Relaxed structures: P63/mmc Hf(0001) on Pmc21 AlInN2(010) [wurtzite (10-10)]

2 cells of Hf(0001) on 1 of AlInN2(010), with [11-20] along [100]; the film is strained by +3.3% and −2.6% in the plane and −0.4% along its normal. The learned potential PET-MAD placed the film on the substrate, for up to three pairs of terminations. DFT then relaxed up to 6 Å on each side of the interface, with the rest of the substrate held and the rest of the film rigid, and the same atoms of each slab alone.

The interface (8 Al, 10 Hf, 8 In and 16 N atoms), relaxed in r2SCAN+rVV10:
42
Lattice="3.288 0 0 0 5.3682 0 0 0 48" pbc="T T F"
N 3.288 3.134 7.309
In 3.286 5.17 7.467
Al 1.645 2.661 8.092
N 1.642 0.783 8.331
N 1.643 3.475 9.857
Al 1.644 5.346 10.072
N 3.287 0.509 10.887
In 3.287 2.694 10.951
In 0 5.364 12.982
N 0 3.183 13.062
Al 1.644 2.673 13.925
N 1.644 0.796 14.078
N 1.644 3.481 15.621
Al 1.644 5.357 15.774
N 0 0.499 16.637
In 0 2.68 16.717
In 0 5.364 18.744
N 0 3.183 18.824
Al 1.644 2.673 19.687
N 1.644 0.796 19.84
N 1.644 3.481 21.383
Al 1.644 5.357 21.536
N 0 0.499 22.399
In 0 2.68 22.479
In 0.001 5.36 24.502
N 0.001 3.183 24.581
Al 1.645 2.672 25.448
N 1.645 0.797 25.595
N 1.645 3.501 27.124
Al 1.645 0.008 27.287
N 0.001 0.502 28.191
In 0.001 2.863 28.355
Hf 0.001 0.453 30.211
Hf 1.645 3.164 30.943
Hf 1.644 5.308 33.109
Hf 0.001 2.576 33.312
Hf 0.001 0.708 35.688
Hf 1.645 3.392 35.688
Hf 3.283 2.569 38.242
Hf 1.639 5.253 38.242
Hf 3.282 0.699 40.649
Hf 1.638 3.383 40.649

The slab of Pmc21 AlInN2(010) [wurtzite (10-10)] alone (8 Al, 8 In and 16 N atoms), relaxed in r2SCAN+rVV10:
32
Lattice="3.288 0 0 0 5.3682 0 0 0 34.56" pbc="T T F"
N 3.288 3.134 6.858
In 3.286 5.17 7.017
Al 1.645 2.661 7.641
N 1.642 0.783 7.88
N 1.643 3.475 9.406
Al 1.644 5.346 9.621
N 3.287 0.509 10.437
In 3.287 2.694 10.501
In 0 5.364 12.531
N 0 3.183 12.611
Al 1.644 2.673 13.474
N 1.644 0.796 13.627
N 1.644 3.481 15.171
Al 1.644 5.357 15.323
N 0 0.499 16.187
In 0 2.68 16.266
In 0 5.364 18.294
N 0 3.183 18.373
Al 1.644 2.673 19.237
N 1.644 0.796 19.389
N 1.644 3.481 20.933
Al 1.644 5.357 21.085
N 0 0.499 21.949
In 0 2.68 22.028
In 0.001 0.01 24.071
N 0.002 3.194 24.129
Al 1.646 2.664 24.954
N 1.645 0.795 25.155
N 1.646 3.477 26.687
Al 1.645 5.357 26.929
In 0.002 2.508 27.573
N 0.001 0.463 27.699

The strained slab of P63/mmc Hf(0001) alone (10 Hf atoms), relaxed in r2SCAN+rVV10:
10
Lattice="3.288 0 0 0 5.3682 0 0 0 23.04" pbc="T T F"
Hf 0.004 0.752 6.61
Hf 1.648 3.433 6.61
Hf 0.004 2.626 8.969
Hf 1.648 5.309 8.968
Hf 0.006 0.728 11.519
Hf 1.65 3.412 11.519
Hf 0.001 2.59 14.074
Hf 1.645 5.274 14.074
Hf 3.288 0.719 16.481
Hf 1.644 3.403 16.481
